Relaxed structures: Sr4CaB3N6

In Sr4CaB3N6, one N atom in 12 was replaced by C, O or P. All runs used one cell of 28 atoms, in which the atoms and the lattice relaxed.

Sr4CaB3N6 (Im-3m), relaxed in r2SCAN (VASP):
{"group": "Im-3m", "cell": {"a": 7.614}, "sites": [["B", "6b", 0, 0, 0.5], ["Ca", "2a", 0, 0, 0], ["N", "12e", 0, 0, 0.3223], ["Sr", "8c", 0.25, 0.25, 0.25]]}

Sr4CaB3N6 (Im-3m), relaxed in PBEsol (Quantum ESPRESSO):
{"group": "Im-3m", "cell": {"a": 7.55}, "sites": [["B", "6b", 0, 0, 0.5], ["Ca", "2a", 0, 0, 0], ["N", "12e", 0, 0, 0.32], ["Sr", "8c", 0.25, 0.25, 0.25]]}

C substituting for N in Sr4CaB3N6 (Im-3m), 1 in 12, relaxed in r2SCAN (VASP):
{"group": "P4mm", "cell": {"a": 7.608, "c": 7.681}, "sites": [["B", "1a", 0, 0, 0.4852], ["B", "1b", 0.5, 0.5, 0.0015], ["B", "2c", 0, 0.5, 0.0033], ["B", "2c", 0, 0.5, 0.5004], ["C", "1a", 0, 0, 0.6706], ["Ca", "1a", 0, 0, 0.9983], ["Ca", "1b", 0.5, 0.5, 0.5007], ["N", "1a", 0, 0, 0.3062], ["N", "1b", 0.5, 0.5, 0.1779], ["N", "1b", 0.5, 0.5, 0.8254], ["N", "4e", 0, 0.323, 0.0032], ["N", "4f", 0.1776, 0.5, 0.5004], ["Sr", "4d", 0.2472, 0.2472, 0.2533], ["Sr", "4d", 0.2481, 0.2481, 0.7498]]}

C substituting for N in Sr4CaB3N6 (Im-3m), 1 in 12, relaxed in PBEsol (Quantum ESPRESSO):
{"group": "P4mm", "cell": {"a": 7.543, "c": 7.618}, "sites": [["B", "1a", 0, 0, 0.4853], ["B", "1b", 0.5, 0.5, 0.0014], ["B", "2c", 0, 0.5, 0.0032], ["B", "2c", 0, 0.5, 0.5005], ["C", "1a", 0, 0, 0.6729], ["Ca", "1a", 0, 0, 0.9987], ["Ca", "1b", 0.5, 0.5, 0.5007], ["N", "1a", 0, 0, 0.3044], ["N", "1b", 0.5, 0.5, 0.18], ["N", "1b", 0.5, 0.5, 0.8231], ["N", "4e", 0, 0.3207, 0.0033], ["N", "4f", 0.1799, 0.5, 0.5002], ["Sr", "4d", 0.2472, 0.2472, 0.2533], ["Sr", "4d", 0.2481, 0.2481, 0.7497]]}

O substituting for N in Sr4CaB3N6 (Im-3m), 1 in 12, relaxed in r2SCAN (VASP):
28
Lattice="0.0005 -7.6279 -0.069 -0.0004 0.069 7.6275 -7.4597 0.0005 0.0003" pbc="T T T"
Ca -0.061 -7.581 -0.013
N -7.443 -5.117 -0.041
B -7.453 -3.77 -0.024
N 0 -2.422 0.011
N -2.462 -7.476 0.092
O -5.089 -7.431 0.138
N -3.744 -3.862 1.316
Sr -5.518 -1.843 1.815
Sr -1.951 -1.839 1.833
Sr -5.579 -5.687 1.88
Sr -1.895 -5.7 1.868
N -7.444 0.019 2.52
N -3.743 -6.252 3.707
N -3.753 -1.326 3.689
B -7.453 -7.592 3.797
N -6.12 -3.788 3.78
Ca -3.728 -3.787 3.78
N -1.348 -3.76 3.808
B -0.006 -3.766 3.803
B -3.755 0.021 3.851
N 0.001 -7.556 5.145
Sr -5.518 -5.752 5.725
Sr -1.951 -5.733 5.729
Sr -5.55 -1.839 5.728
Sr -2.034 -1.773 5.794
N -3.753 -3.878 6.242
B -3.756 -0.225 7.348
B -3.755 -3.714 7.589

O substituting for N in Sr4CaB3N6 (Im-3m), 1 in 12, relaxed in PBEsol (Quantum ESPRESSO):
28
Lattice="-0.0004 -7.5626 -0.0693 0.0004 0.0693 7.5623 -7.4039 -0.0004 -0.0004" pbc="T T T"
Ca -0.061 -7.521 -0.018
N -7.387 -5.095 -0.044
B -7.397 -3.742 -0.027
N -7.402 -2.388 0.01
O -5.048 -7.376 0.127
N -2.433 -7.42 0.082
N -3.717 -3.826 1.321
Sr -5.48 -1.835 1.808
Sr -1.938 -1.826 1.82
Sr -1.884 -5.65 1.852
Sr -5.537 -5.637 1.866
N -7.387 0.016 2.477
N -3.716 -6.182 3.676
N -6.059 -3.757 3.746
Ca -3.698 -3.755 3.748
N -3.725 -1.332 3.662
N -1.352 -3.728 3.774
B -0.005 -3.733 3.769
B -7.397 0.033 3.83
B -3.729 0.02 3.851
N -7.402 -7.493 5.115
Sr -5.48 -5.694 5.667
Sr -1.937 -5.681 5.677
Sr -5.513 -1.831 5.671
Sr -2.017 -1.763 5.74
N -3.725 -3.839 6.17
B -3.732 -0.215 7.288
B -3.729 -3.65 7.522

P substituting for N in Sr4CaB3N6 (Im-3m), 1 in 12, relaxed in r2SCAN (VASP):
{"group": "P4mm", "cell": {"a": 7.646, "c": 7.918}, "sites": [["B", "1a", 0, 0, 0.4338], ["B", "1b", 0.5, 0.5, 0.0132], ["B", "2c", 0, 0.5, 0.0058], ["B", "2c", 0, 0.5, 0.5051], ["Ca", "1a", 0, 0, 0.9892], ["Ca", "1b", 0.5, 0.5, 0.4946], ["N", "1a", 0, 0, 0.267], ["N", "1b", 0.5, 0.5, 0.1838], ["N", "1b", 0.5, 0.5, 0.8418], ["N", "4e", 0, 0.3232, 0.998], ["N", "4f", 0.1777, 0.5, 0.51], ["P", "1a", 0, 0, 0.6542], ["Sr", "4d", 0.246, 0.246, 0.2545], ["Sr", "4d", 0.2601, 0.2601, 0.7626]]}

P substituting for N in Sr4CaB3N6 (Im-3m), 1 in 12, relaxed in PBEsol (Quantum ESPRESSO):
{"group": "P4mm", "cell": {"a": 7.577, "c": 7.862}, "sites": [["B", "1a", 0, 0, 0.4338], ["B", "1b", 0.5, 0.5, 0.0134], ["B", "2c", 0, 0.5, 0.0063], ["B", "2c", 0, 0.5, 0.5048], ["Ca", "1a", 0, 0, 0.9891], ["Ca", "1b", 0.5, 0.5, 0.4954], ["N", "1a", 0, 0, 0.2655], ["N", "1b", 0.5, 0.5, 0.1859], ["N", "1b", 0.5, 0.5, 0.84], ["N", "4e", 0, 0.3208, 0.9968], ["N", "4f", 0.1801, 0.5, 0.5108], ["P", "1a", 0, 0, 0.6559], ["Sr", "4d", 0.2463, 0.2463, 0.2545], ["Sr", "4d", 0.2605, 0.2605, 0.7627]]}
